Relaxed point defects in LaVO4 (I41/amd)

Each is one defect in a periodic cell, named by the atoms that it adds and removes. Nearby atoms may have rearranged, and its site needn't be the most stable one. Unless it was free, the lattice is the bulk crystal's, which may come from another functional.

O in place of one V atom (La8O33V7, charge -2, atomic moments summing to 0.9 μB), loosely relaxed in r2SCAN:
48
Lattice="0 7.468 -6.5431 7.468 0 -6.5431 -7.468 0 -6.5431" pbc="T T T"
O -1.367 5.607 -16.673
O 1.31 5.781 -16.717
V -0.015 5.685 -15.597
O -3.751 6.929 -14.999
O 3.725 6.888 -14.992
O 0.083 4.302 -14.647
O -0.093 6.928 -14.425
V -3.76 5.603 -13.904
V 3.716 5.574 -13.902
La 0.009 2.026 -13.748
O -5.094 5.572 -12.815
O -2.452 5.6 -12.807
O 2.407 5.626 -12.804
O 5.043 5.564 -12.815
La -0.023 5.506 -12.261
O -0.01 3.378 -12.07
O -0.582 0.52 -11.685
O 3.797 3.198 -11.222
O -3.581 3.195 -11.088
La -3.748 5.596 -10.631
La 3.704 5.585 -10.635
O -0.339 0.783 -10.371
O 1.322 5.648 -10.024
O -1.37 5.696 -10.048
O -1.288 1.55 -9.762
O 1.541 1.899 -9.157
La -3.753 1.835 -8.979
La 3.668 1.86 -8.978
V -0.033 5.668 -8.969
O -3.789 4.244 -8.454
O 3.751 4.295 -8.458
O -0.1 4.314 -7.911
O -0.004 6.948 -7.82
La 0.164 1.873 -7.473
O 5.053 1.841 -6.858
O -2.368 1.879 -6.888
O -4.998 1.782 -6.794
O 2.441 1.921 -6.583
V -3.649 1.843 -5.735
V 3.837 1.863 -5.655
La -0.038 5.533 -5.746
O 0.061 3.238 -5.193
O 0.057 0.569 -5.139
O -3.629 0.507 -4.654
O 3.786 0.506 -4.581
V 0.065 1.902 -4.078
O -1.269 1.915 -3.02
O 1.407 1.9 -2.972

O in place of one V atom (La8O33V7, atomic moments summing to 2.5 μB), loosely relaxed in r2SCAN:
48
Lattice="0 7.468 -6.5431 7.468 0 -6.5431 -7.468 0 -6.5431" pbc="T T T"
O 1.302 5.68 -16.656
O -1.346 5.568 -16.628
V -0.015 5.631 -15.539
O -3.769 6.915 -15.01
O 3.756 6.9 -15.003
O 0.03 4.306 -14.458
O -0.042 6.953 -14.436
La 0.036 1.901 -13.875
V -3.753 5.593 -13.906
V 3.727 5.582 -13.904
O -5.091 5.567 -12.815
O -2.433 5.627 -12.808
O 2.404 5.639 -12.816
O 5.049 5.568 -12.801
La -0.017 5.718 -12.257
O 0.162 3.392 -12.043
O -0.447 0.57 -11.62
O -3.651 3.167 -11.157
O 3.774 3.171 -11.217
O -0.356 1.503 -10.634
La -3.754 5.581 -10.636
La 3.708 5.576 -10.632
O -1.352 5.685 -10.086
O 1.299 5.64 -10.05
O -1.292 1.405 -9.654
O 1.52 2.032 -9.218
La -3.741 1.834 -9.009
La 3.849 1.849 -9.013
V -0.04 5.641 -8.978
O -3.766 4.244 -8.452
O 3.775 4.268 -8.45
O -0.112 4.301 -7.907
O -0.014 6.95 -7.842
La 0.031 1.902 -7.387
O -2.388 1.853 -6.883
O -5.036 1.762 -6.818
O 5.085 1.819 -6.834
O 2.438 1.898 -6.811
V -3.697 1.833 -5.747
V 3.763 1.849 -5.73
La -0.033 5.592 -5.716
O 0.066 0.627 -5.176
O 0.062 3.256 -5.198
O -3.656 0.519 -4.641
O 3.697 0.519 -4.641
V 0.079 1.945 -4.087
O -1.239 1.931 -3
O 1.39 1.929 -2.977

O in place of one V atom (La8O33V7, charge +1, atomic moments summing to 1.7 μB), loosely relaxed in HSE06:
48
Lattice="0 7.468 -6.5431 7.468 0 -6.5431 -7.468 0 -6.5431" pbc="T T T"
O -1.335 5.55 -16.634
O 1.276 5.626 -16.649
V -0.024 5.598 -15.54
O -3.732 6.9 -15.005
O 3.691 6.906 -15.003
O -0.054 6.925 -14.465
O 0.013 4.284 -14.424
La 0.054 1.897 -13.948
V -3.76 5.583 -13.914
V 3.696 5.586 -13.911
O -5.079 5.614 -12.817
O -2.438 5.56 -12.824
O 2.378 5.576 -12.814
O 5.025 5.587 -12.827
La -0.049 5.628 -12.24
O -0.163 3.102 -11.57
O -3.741 3.166 -11.23
O 3.747 3.152 -11.191
O -0.019 0.896 -11.127
O -0.841 1.994 -10.997
La -3.753 5.587 -10.641
La 3.702 5.584 -10.641
O 1.283 5.642 -10.072
O -1.334 5.663 -10.047
O -1.251 2.194 -9.666
O 1.367 1.487 -9.594
La 3.867 1.837 -9.028
La -3.748 1.859 -9.035
V -0.015 5.637 -8.967
O -3.778 4.272 -8.464
O 3.686 4.26 -8.459
O 0.012 4.292 -7.905
O -0.008 6.926 -7.81
La 0.029 1.858 -7.418
O 2.452 1.842 -6.877
O -2.399 1.891 -6.895
O -5.046 1.822 -6.818
O 5.107 1.84 -6.842
V 3.761 1.848 -5.77
V -3.695 1.851 -5.76
La -0.03 5.495 -5.724
O 0.033 0.539 -5.215
O 0.044 3.161 -5.226
O -3.623 0.532 -4.685
O 3.772 0.546 -4.659
V 0.046 1.85 -4.128
O -1.249 1.862 -3.017
O 1.349 1.856 -3.019

O in place of one V atom (La8O33V7, atomic moments summing to 2.5 μB), loosely relaxed in HSE06:
48
Lattice="0 7.468 -6.5431 7.468 0 -6.5431 -7.468 0 -6.5431" pbc="T T T"
O 1.292 5.688 -16.663
O -1.336 5.576 -16.628
V -0.012 5.639 -15.549
O -3.77 6.905 -15.005
O 3.752 6.892 -14.999
O 0.031 4.309 -14.493
O -0.033 6.947 -14.445
La 0.027 1.897 -13.901
V -3.753 5.592 -13.906
V 3.725 5.582 -13.905
O -5.079 5.569 -12.82
O -2.443 5.622 -12.813
O 2.412 5.633 -12.82
O 5.038 5.566 -12.807
La -0.018 5.725 -12.266
O 0.157 3.404 -12.102
O -0.464 0.598 -11.608
O 3.774 3.163 -11.217
O -3.646 3.16 -11.147
O -0.365 1.5 -10.631
La -3.757 5.578 -10.634
La 3.711 5.58 -10.635
O -1.337 5.669 -10.081
O 1.296 5.639 -10.049
O -1.269 1.395 -9.659
O 1.538 2.032 -9.165
La -3.757 1.831 -9.005
La 3.858 1.848 -9
V -0.031 5.636 -8.981
O -3.765 4.256 -8.449
O 3.768 4.279 -8.448
O -0.09 4.306 -7.909
O -0.01 6.931 -7.845
La 0.03 1.894 -7.367
O -2.403 1.854 -6.878
O -5.027 1.778 -6.814
O 5.079 1.834 -6.823
O 2.441 1.903 -6.773
V -3.698 1.837 -5.742
V 3.772 1.856 -5.719
La -0.036 5.578 -5.719
O 0.058 0.629 -5.171
O 0.053 3.242 -5.194
O -3.667 0.53 -4.643
O 3.707 0.532 -4.64
V 0.071 1.937 -4.09
O -1.239 1.923 -3.012
O 1.375 1.921 -2.985

O in place of one V atom (La8O33V7, charge -1), loosely relaxed in HSE06:
48
Lattice="0 7.468 -6.5431 7.468 0 -6.5431 -7.468 0 -6.5431" pbc="T T T"
O -1.359 5.632 -16.704
O 1.289 5.751 -16.718
V -0.032 5.695 -15.618
O -3.77 6.902 -14.994
O 3.728 6.872 -14.996
O 0.042 4.331 -14.648
O -0.108 6.957 -14.476
V -3.77 5.58 -13.911
V 3.715 5.566 -13.911
La 0.008 2.028 -13.835
O -5.089 5.552 -12.821
O -2.468 5.592 -12.82
O 2.409 5.607 -12.82
O 5.032 5.567 -12.821
La -0.034 5.549 -12.287
O -0.113 3.401 -12.091
O -0.192 0.693 -11.469
O 3.772 3.166 -11.214
O -3.59 3.157 -11.094
O -0.176 1.686 -10.619
La -3.753 5.582 -10.638
La 3.697 5.564 -10.63
O -1.354 5.671 -10.052
O 1.296 5.636 -10.048
O -1.175 1.651 -9.775
O 1.52 1.748 -9.199
La -3.797 1.826 -8.97
La 3.683 1.833 -8.984
V -0.03 5.648 -8.976
O -3.781 4.244 -8.453
O 3.737 4.268 -8.454
O -0.067 4.302 -7.92
O -0.009 6.927 -7.831
La 0.151 1.872 -7.422
O -2.405 1.862 -6.887
O -5.023 1.803 -6.8
O 5.084 1.754 -6.79
O 2.463 1.907 -6.632
La -0.038 5.539 -5.754
V -3.682 1.836 -5.739
V 3.823 1.836 -5.65
O 0.044 0.598 -5.15
O 0.048 3.236 -5.202
O -3.658 0.511 -4.667
O 3.757 0.507 -4.567
V 0.046 1.916 -4.089
O -1.273 1.912 -3.029
O 1.365 1.917 -2.977

O in place of one V atom (La8O33V7, charge -2, atomic moments summing to 0.9 μB), loosely relaxed in HSE06:
48
Lattice="0 7.468 -6.5431 7.468 0 -6.5431 -7.468 0 -6.5431" pbc="T T T"
O -1.361 5.6 -16.685
O 1.304 5.765 -16.732
V -0.014 5.689 -15.619
O -3.76 6.92 -14.989
O 3.736 6.875 -14.987
O 0.082 4.313 -14.683
O -0.088 6.924 -14.451
V -3.764 5.602 -13.901
V 3.719 5.57 -13.901
La -0.002 2.037 -13.761
O -5.088 5.569 -12.82
O -2.465 5.602 -12.81
O 2.419 5.625 -12.809
O 5.036 5.551 -12.818
La -0.02 5.516 -12.289
O -0.001 3.402 -12.118
O -0.589 0.515 -11.695
O 3.78 3.194 -11.219
O -3.594 3.191 -11.068
La -3.751 5.593 -10.63
La 3.704 5.585 -10.632
O -0.355 0.789 -10.405
O -1.361 5.674 -10.058
O 1.315 5.631 -10.036
O -1.262 1.556 -9.807
O 1.572 1.908 -9.072
La -3.771 1.837 -8.964
La 3.676 1.861 -8.955
V -0.031 5.645 -8.988
O 3.748 4.305 -8.45
O -3.787 4.251 -8.444
O -0.093 4.308 -7.926
O -0.004 6.919 -7.851
La 0.179 1.869 -7.447
O -2.401 1.88 -6.873
O -5.008 1.793 -6.784
O 5.048 1.854 -6.832
O 2.449 1.917 -6.53
La -0.038 5.529 -5.764
V -3.671 1.849 -5.727
V 3.844 1.866 -5.629
O 0.072 3.234 -5.182
O 0.069 0.587 -5.119
O -3.65 0.518 -4.656
O 3.786 0.516 -4.559
V 0.075 1.91 -4.07
O -1.247 1.921 -3.026
O 1.402 1.905 -2.964

O in place of one V atom (La8O33V7, charge -3), loosely relaxed in HSE06:
48
Lattice="0 7.468 -6.5431 7.468 0 -6.5431 -7.468 0 -6.5431" pbc="T T T"
O -1.376 5.561 -16.66
O 1.315 5.734 -16.718
V -0.015 5.701 -15.614
O -3.794 6.92 -14.99
O 3.727 6.88 -14.986
O 0.07 4.324 -14.682
O -0.04 6.914 -14.41
V -3.774 5.609 -13.903
V 3.711 5.566 -13.908
La 0 2.004 -13.683
O 5.022 5.536 -12.825
O -5.093 5.574 -12.817
O -2.472 5.628 -12.813
O 2.415 5.612 -12.812
La -0.022 5.544 -12.29
O 0 3.436 -12.107
O -0.649 0.424 -11.742
O 3.782 3.209 -11.212
O -3.59 3.2 -11.097
La -3.76 5.591 -10.631
La 3.713 5.602 -10.632
O -0.329 0.738 -10.389
O -1.371 5.691 -10.066
O 1.317 5.625 -10.037
O -1.398 1.374 -9.655
O 1.614 2.003 -9.082
La -3.637 1.822 -9.003
La 3.707 1.873 -8.97
V -0.037 5.652 -8.994
O -3.776 4.253 -8.455
O 3.754 4.311 -8.448
O -0.12 4.326 -7.93
O 0 6.934 -7.876
La 0.148 1.872 -7.534
O 5.031 1.867 -6.854
O -4.987 1.796 -6.78
O -2.378 1.894 -6.831
O 2.431 1.937 -6.553
V -3.668 1.858 -5.717
V 3.819 1.871 -5.652
La -0.059 5.583 -5.74
O 0.075 3.25 -5.175
O 0.093 0.593 -5.124
O -3.649 0.519 -4.647
O 3.727 0.507 -4.609
V 0.113 1.922 -4.071
O -1.211 1.917 -3.01
O 1.458 1.914 -2.999

One interstitial La atom (La9O32V8, charge +3), loosely relaxed in r2SCAN:
49
Lattice="0 7.468 -6.5431 7.468 0 -6.5431 -7.468 0 -6.5431" pbc="T T T"
O -1.436 5.824 -16.703
O 1.197 6.065 -16.673
V -0.147 5.899 -15.588
O 3.821 6.938 -14.982
O -3.941 6.81 -14.857
O 0.157 4.369 -14.831
O -0.216 7.071 -14.365
V 3.681 5.554 -13.977
La -0.058 1.941 -13.912
V -3.829 5.459 -13.804
O 5.009 5.41 -12.906
O -2.394 5.563 -12.86
O 2.386 5.667 -12.873
O -5.057 5.331 -12.548
La 0.06 5.589 -12.325
O -0.074 0.666 -11.773
O 0.002 3.264 -11.778
O 3.608 3.24 -11.17
O -3.594 3.096 -11.109
La -3.349 5.957 -10.663
V -0.027 1.967 -10.647
La 3.692 5.541 -10.629
La -5.66 3.83 -10.364
O -1.197 5.561 -10.12
O 1.378 5.682 -10.13
O 1.267 1.921 -9.527
O -1.32 1.974 -9.511
V 0.105 5.652 -9.001
La -3.561 1.586 -8.903
La 3.586 1.879 -8.949
O -3.966 4.28 -8.63
O 3.701 4.196 -8.401
O 0.122 4.374 -7.86
O 0.012 7.012 -7.94
La -0.02 1.979 -7.35
O -5.085 1.928 -6.909
O 5.048 1.8 -6.838
O -2.435 1.948 -6.786
O 2.368 1.848 -6.628
V -3.817 1.964 -5.751
La -0.178 5.846 -5.829
V 3.801 1.76 -5.685
O -0.336 0.442 -5.251
O -0.136 3.145 -5.015
O 3.837 0.442 -4.585
O -3.826 0.641 -4.647
V -0.308 1.664 -4.095
O 1.147 1.714 -3.118
O -1.531 1.707 -2.934

One interstitial La atom (La9O32V8, charge +1), loosely relaxed in r2SCAN:
49
Lattice="0 7.468 -6.5431 7.468 0 -6.5431 -7.468 0 -6.5431" pbc="T T T"
O 1.258 5.932 -16.747
V -0.015 5.502 -15.621
O 3.875 6.991 -14.97
O -3.668 7.045 -14.95
O 0.247 4.139 -14.595
O -0.241 6.759 -14.502
La 0.049 1.74 -14.16
V 3.682 5.676 -13.874
V -3.798 5.754 -13.822
O 4.981 5.497 -12.776
O -2.46 5.593 -12.751
O 2.354 5.774 -12.791
O -5.12 5.949 -12.713
La -0.009 5.281 -12.339
O -0.734 0.173 -12.065
O -0.047 2.736 -11.957
V -1.553 1.651 -11.429
La 1.316 0.913 -11.09
O 3.896 3.309 -11.091
O -3.996 3.339 -11.006
La 3.718 5.724 -10.587
La -3.652 5.662 -10.549
O -1.304 5.349 -10.175
O 1.339 5.369 -10.196
O 6.118 5.287 -10.12
O -1.379 1.925 -9.713
O 1.678 1.839 -9.236
V 0.031 5.393 -9.086
La -3.675 1.96 -8.877
La 3.907 2.025 -8.798
O -3.878 4.347 -8.417
O 3.559 4.417 -8.337
O 0.037 6.747 -8.047
O 0.017 4.105 -7.944
La 0.168 1.692 -7.506
O 2.514 1.624 -6.763
O -2.237 2.016 -6.811
O -4.924 1.898 -6.597
O 5.163 2.271 -6.633
La -0.127 5.309 -5.85
V -3.471 2.009 -5.642
V 3.675 2.048 -5.563
O 0.031 0.292 -5.269
O 0.21 2.974 -5.282
O -3.619 0.662 -4.548
O 4.11 0.651 -4.511
V 0.125 1.629 -4.224
O 1.444 1.582 -3.096
O -1.199 1.756 -3.109

One interstitial La atom (La9O32V8, atomic moments summing to 0.9 μB), loosely relaxed in r2SCAN:
49
Lattice="0 7.468 -6.5431 7.468 0 -6.5431 -7.468 0 -6.5431" pbc="T T T"
O 1.269 5.958 -16.751
V 0.001 5.527 -15.628
O -3.677 7.002 -14.975
O 3.885 6.978 -14.93
O 0.264 4.16 -14.613
O -0.234 6.761 -14.491
La 0.115 1.755 -14.158
V 3.684 5.654 -13.86
V -3.791 5.731 -13.829
O 4.987 5.459 -12.767
O -2.448 5.594 -12.76
O 2.35 5.754 -12.782
O -5.121 5.91 -12.731
La -0.014 5.275 -12.329
O -0.691 0.198 -12.093
O -0.055 2.798 -11.975
V -1.538 1.661 -11.438
La 1.371 0.995 -11.12
O -4 3.347 -11.015
O 3.815 3.309 -10.992
La -3.649 5.709 -10.563
La 3.71 5.681 -10.58
O -1.309 5.355 -10.169
O 1.335 5.371 -10.191
O 6.133 5.31 -10.124
O -1.367 1.951 -9.726
O 1.654 1.85 -9.211
V 0.026 5.401 -9.085
La -3.678 1.941 -8.85
La 3.901 1.988 -8.802
O -3.889 4.352 -8.424
O 3.57 4.384 -8.323
O 0.034 6.759 -8.056
O 0.008 4.124 -7.933
La 0.134 1.707 -7.512
O -2.236 1.932 -6.907
O 2.499 1.604 -6.733
O -4.969 1.85 -6.673
O 5.161 2.281 -6.632
La -0.111 5.34 -5.849
V -3.431 2.043 -5.631
V 3.674 2.046 -5.556
O 0.016 0.293 -5.264
O 0.183 2.988 -5.275
O -3.688 0.624 -4.462
O 4.135 0.641 -4.52
V 0.118 1.633 -4.223
O 1.455 1.574 -3.127
O -1.191 1.76 -3.098

One interstitial La atom (La9O32V8, charge +2, atomic moments summing to 0.9 μB), loosely relaxed in r2SCAN:
49
Lattice="0 7.468 -6.5431 7.468 0 -6.5431 -7.468 0 -6.5431" pbc="T T T"
V -0.102 5.435 -15.611
O 3.467 6.89 -15.233
O -3.722 6.927 -14.972
O 0.033 6.877 -14.689
O -0.1 4.198 -14.456
V 3.604 5.643 -14.01
La 0.046 1.823 -13.907
V -3.822 5.646 -13.855
O 4.949 5.755 -12.955
O -2.425 5.516 -12.864
O 2.336 5.578 -12.877
O -5.08 5.811 -12.649
La 0.001 5.647 -12.345
O -0.101 3.319 -11.886
O -0.152 0.58 -11.721
O -3.752 3.052 -11.167
O 3.92 3.251 -11.121
La 1.862 0.069 -10.788
V -0.24 2.121 -10.655
La 3.672 5.599 -10.653
La -3.439 5.241 -10.646
O -6.231 5.353 -10.179
O 6.042 5.439 -10.162
O -1.248 5.595 -10.117
O 1.362 5.614 -10.138
O 1.311 1.964 -9.612
O -1.441 1.998 -9.426
La -3.752 1.786 -8.954
V 0.081 5.585 -9.018
La 3.92 2.025 -8.902
O -3.763 4.226 -8.435
O 3.518 4.307 -8.369
O 0.052 4.236 -7.95
O 0.056 6.873 -7.895
La 0.077 1.826 -7.409
O -2.308 2.004 -6.886
O 2.473 1.734 -6.849
O 5.103 1.796 -6.804
O -4.994 1.676 -6.472
La -0.248 5.411 -5.845
V 3.761 1.732 -5.727
V -3.488 1.939 -5.675
O 0.036 0.519 -5.208
O 0.045 3.136 -5.229
O 3.762 0.449 -4.61
O -3.33 0.596 -4.589
V 0.056 1.833 -4.103
O 1.37 1.826 -2.989
O -1.247 1.861 -2.979

One interstitial La atom (La9O32V8, charge +3), relaxed in HSE06:
49
Lattice="0 7.468 -6.5431 7.468 0 -6.5431 -7.468 0 -6.5431" pbc="T T T"
O -1.434 5.821 -16.701
O 1.183 6.039 -16.682
V -0.148 5.883 -15.597
O 3.811 6.928 -14.98
O 0.145 4.37 -14.834
O -3.925 6.8 -14.847
O -0.203 7.051 -14.38
V 3.667 5.554 -13.978
La -0.06 1.933 -13.907
V -3.82 5.456 -13.803
O 4.994 5.414 -12.924
O -2.397 5.563 -12.861
O 2.382 5.661 -12.882
O -5.042 5.333 -12.552
La 0.065 5.593 -12.321
O -0.073 0.676 -11.766
O -0.001 3.256 -11.769
O 3.616 3.237 -11.173
O -3.62 3.078 -11.104
La -3.343 5.965 -10.666
V -0.027 1.967 -10.644
La 3.695 5.543 -10.634
La -5.658 3.834 -10.374
O -1.188 5.571 -10.11
O 1.379 5.684 -10.121
O 1.262 1.925 -9.534
O -1.313 1.966 -9.515
V 0.111 5.657 -9.002
La -3.553 1.581 -8.899
La 3.592 1.881 -8.946
O -3.98 4.299 -8.64
O 3.707 4.2 -8.393
O 0.124 4.389 -7.866
O 0.016 7.006 -7.943
La -0.026 1.978 -7.352
O -5.069 1.931 -6.897
O 5.035 1.796 -6.827
O -2.441 1.943 -6.78
O 2.369 1.848 -6.621
La -0.193 5.861 -5.836
V 3.792 1.757 -5.683
V -3.81 1.966 -5.745
O -0.334 0.453 -5.237
O -0.119 3.135 -5.014
O 3.827 0.448 -4.591
O -3.822 0.649 -4.649
V -0.305 1.669 -4.092
O 1.139 1.74 -3.118
O -1.522 1.71 -2.942

One interstitial La atom (La9O32V8, charge +2, atomic moments summing to 0.9 μB), loosely relaxed in HSE06:
49
Lattice="0 7.468 -6.5431 7.468 0 -6.5431 -7.468 0 -6.5431" pbc="T T T"
V -0.118 5.44 -15.615
O 3.472 6.876 -15.224
O -3.714 6.926 -14.959
O 0.014 6.861 -14.686
O -0.11 4.206 -14.473
V 3.603 5.638 -14.007
La 0.05 1.821 -13.902
V -3.808 5.652 -13.849
O 4.941 5.735 -12.958
O -2.427 5.527 -12.856
O 2.34 5.572 -12.883
O -5.058 5.813 -12.65
La 0.001 5.636 -12.347
O -0.106 3.311 -11.889
O -0.115 0.598 -11.731
O -3.726 3.046 -11.166
O 3.912 3.252 -11.121
La 1.851 0.068 -10.78
V -0.254 2.129 -10.656
La 3.669 5.606 -10.651
La -3.435 5.235 -10.639
O -6.256 5.364 -10.18
O 6.039 5.447 -10.166
O -1.243 5.576 -10.121
O 1.353 5.606 -10.129
O 1.291 1.928 -9.61
O -1.437 1.998 -9.423
La -3.746 1.791 -8.955
V 0.074 5.581 -9.022
La 3.928 2.032 -8.896
O -3.765 4.235 -8.434
O 3.542 4.32 -8.358
O 0.044 4.24 -7.958
O 0.042 6.86 -7.909
La 0.079 1.818 -7.415
O -2.313 1.995 -6.869
O 2.489 1.748 -6.838
O 5.104 1.8 -6.801
O -4.979 1.704 -6.49
La -0.251 5.405 -5.853
V 3.77 1.737 -5.727
V -3.496 1.951 -5.675
O 0.038 0.522 -5.201
O 0.04 3.122 -5.227
O 3.77 0.457 -4.619
O -3.357 0.621 -4.585
V 0.059 1.828 -4.104
O 1.364 1.822 -2.999
O -1.236 1.859 -2.984

One interstitial La atom (La9O32V8, charge +1), loosely relaxed in HSE06:
49
Lattice="0 7.468 -6.5431 7.468 0 -6.5431 -7.468 0 -6.5431" pbc="T T T"
O 1.247 5.946 -16.755
V -0.017 5.519 -15.629
O 3.868 6.968 -14.965
O -3.674 7.033 -14.947
O 0.232 4.161 -14.612
O -0.231 6.766 -14.515
La 0.048 1.742 -14.163
V 3.681 5.664 -13.869
V -3.795 5.749 -13.823
O 4.971 5.494 -12.779
O -2.467 5.591 -12.757
O 2.363 5.767 -12.792
O -5.11 5.933 -12.722
La -0.007 5.287 -12.349
O -0.702 0.187 -12.092
O -0.028 2.744 -11.981
V -1.531 1.653 -11.428
La 1.298 0.939 -11.087
O 3.885 3.294 -11.095
O -3.982 3.313 -11.019
La -3.651 5.654 -10.557
La 3.714 5.706 -10.582
O -1.296 5.344 -10.179
O 1.333 5.358 -10.2
O 6.123 5.305 -10.118
O -1.382 1.922 -9.716
O 1.679 1.813 -9.209
V 0.033 5.383 -9.096
La -3.663 1.953 -8.874
La 3.891 2.015 -8.795
O -3.877 4.35 -8.416
O 3.566 4.418 -8.328
O 0.036 6.732 -8.074
O 0.011 4.114 -7.946
La 0.168 1.706 -7.486
O -2.259 2.013 -6.79
O 2.53 1.638 -6.738
O -4.926 1.89 -6.592
O 5.158 2.263 -6.626
La -0.137 5.331 -5.857
V -3.489 2.002 -5.635
V 3.697 2.028 -5.561
O 0.204 2.982 -5.269
O 0.034 0.321 -5.245
O 4.131 0.649 -4.518
O -3.648 0.666 -4.546
V 0.125 1.651 -4.212
O 1.438 1.595 -3.091
O -1.192 1.766 -3.1

One interstitial La atom (La9O32V8, atomic moments summing to 0.9 μB), loosely relaxed in HSE06:
49
Lattice="0 7.468 -6.5431 7.468 0 -6.5431 -7.468 0 -6.5431" pbc="T T T"
O 1.28 5.945 -16.748
V 0.016 5.523 -15.631
O -3.672 6.992 -14.968
O 3.887 6.979 -14.917
O 0.256 4.163 -14.617
O -0.211 6.747 -14.498
La 0.114 1.75 -14.158
V -3.771 5.73 -13.822
V 3.701 5.665 -13.847
O 5.001 5.483 -12.761
O -2.436 5.601 -12.76
O 2.376 5.767 -12.772
O -5.097 5.888 -12.733
La 0.003 5.285 -12.334
O -0.582 0.214 -12.061
O -0.062 2.772 -12.011
V -1.501 1.638 -11.419
La 1.449 0.976 -11.144
O -3.96 3.35 -10.954
O 3.812 3.308 -11.012
La -3.629 5.682 -10.55
La 3.737 5.7 -10.582
O -1.28 5.35 -10.172
O 1.346 5.389 -10.188
O 6.155 5.322 -10.122
O -1.347 1.867 -9.731
O 1.661 1.838 -9.23
V 0.043 5.41 -9.091
La -3.696 1.939 -8.874
La 3.881 1.987 -8.809
O -3.866 4.364 -8.387
O 3.608 4.387 -8.304
O 0.035 6.757 -8.068
O 0.023 4.139 -7.948
La 0.081 1.71 -7.553
O -2.257 1.98 -6.93
O 2.339 1.65 -6.758
O -4.959 1.844 -6.681
O 5.072 2.151 -6.522
La -0.1 5.345 -5.85
V 3.462 2.05 -5.568
V -3.422 2.06 -5.648
O -0.037 0.313 -5.252
O 0.141 2.987 -5.275
O -3.656 0.635 -4.482
O 4.155 0.683 -4.533
V 0.077 1.645 -4.227
O 1.425 1.58 -3.156
O -1.201 1.777 -3.081

La in place of one V atom (La9O32V7, charge -2), loosely relaxed in r2SCAN:
48
Lattice="0 7.468 -6.5431 7.468 0 -6.5431 -7.468 0 -6.5431" pbc="T T T"
O -1.344 5.768 -16.756
O 1.342 5.764 -16.756
V -0.002 5.702 -15.68
O -3.865 6.913 -14.995
O 3.862 6.913 -14.994
O -0.003 4.305 -14.74
O 0 6.957 -14.512
La -0.003 1.864 -14.019
V -3.736 5.602 -13.906
V 3.735 5.6 -13.906
O -5.048 5.473 -12.817
O 5.046 5.47 -12.816
O -2.424 5.73 -12.817
O 2.422 5.729 -12.818
La -0.001 5.57 -12.424
O -0.002 0.343 -12.253
O 0.001 3.391 -12.255
O -3.573 3.212 -11.057
O 3.566 3.211 -11.056
La -0.004 1.865 -10.644
La -3.733 5.602 -10.63
La 3.734 5.6 -10.634
O -1.342 5.428 -10.215
O 1.342 5.432 -10.215
V -0.001 5.498 -9.138
O -1.518 1.865 -9.018
O 1.517 1.869 -9.019
La -3.697 1.865 -8.851
La 3.702 1.864 -8.851
O 3.861 4.288 -8.45
O -3.859 4.286 -8.45
O -0.003 6.895 -8.199
O 0.003 4.244 -7.966
La -0.003 1.864 -7.233
O -5.084 1.867 -6.761
O 5.083 1.866 -6.759
O -2.44 1.864 -6.527
O 2.44 1.864 -6.531
La -0.002 5.637 -5.876
V -3.834 1.865 -5.584
V 3.833 1.864 -5.584
O 0.002 0.513 -5.139
O -0.001 3.222 -5.14
O -3.904 0.52 -4.512
O 3.899 0.52 -4.511
V -0.001 1.867 -4.09
O -1.352 1.87 -3.038
O 1.352 1.867 -3.037

La in place of one V atom (La9O32V7), loosely relaxed in r2SCAN:
48
Lattice="0 7.468 -6.5431 7.468 0 -6.5431 -7.468 0 -6.5431" pbc="T T T"
O 1.242 5.958 -16.868
V -0.073 5.846 -15.752
O 3.766 6.745 -15.027
O -3.874 6.823 -15.03
O 0.124 4.452 -14.831
O -0.269 7.025 -14.491
La 0.054 2.079 -14.05
V -3.85 5.487 -13.951
V 3.654 5.443 -13.933
O -5.182 5.426 -12.863
O 4.999 5.368 -12.854
O -2.545 5.548 -12.847
O 2.349 5.592 -12.831
La -0.143 5.739 -12.489
O -0.117 3.511 -12.386
O -3.39 3.101 -11.068
O 3.387 3.061 -11.081
La -3.837 5.476 -10.665
La 3.704 5.536 -10.671
O -0.684 0.956 -10.59
La 0.708 2.846 -10.456
O 6.07 5.573 -10.276
O 1.229 5.508 -10.208
O -1.408 5.72 -10.171
O -1.197 1.776 -9.458
V -0.085 5.716 -9.094
O 1.702 1.566 -8.961
La -3.586 1.74 -8.951
La 3.899 1.676 -8.861
O -3.934 4.119 -8.476
O 3.704 4.174 -8.504
O -0.084 4.266 -8.16
O -0.023 6.966 -7.909
La 0.154 1.811 -7.309
O 5.24 1.611 -6.815
O -2.45 1.936 -6.737
O -5.153 1.561 -6.63
O 2.601 1.894 -6.538
La -0.096 5.596 -5.834
V -3.764 1.748 -5.643
V 3.991 1.762 -5.608
O 0.154 3.295 -5.272
O 0.133 0.614 -5.156
O -3.563 0.422 -4.586
O 3.829 0.429 -4.526
V 0.162 1.987 -4.137
O -1.192 2.019 -3.098
O 1.473 1.969 -3.034
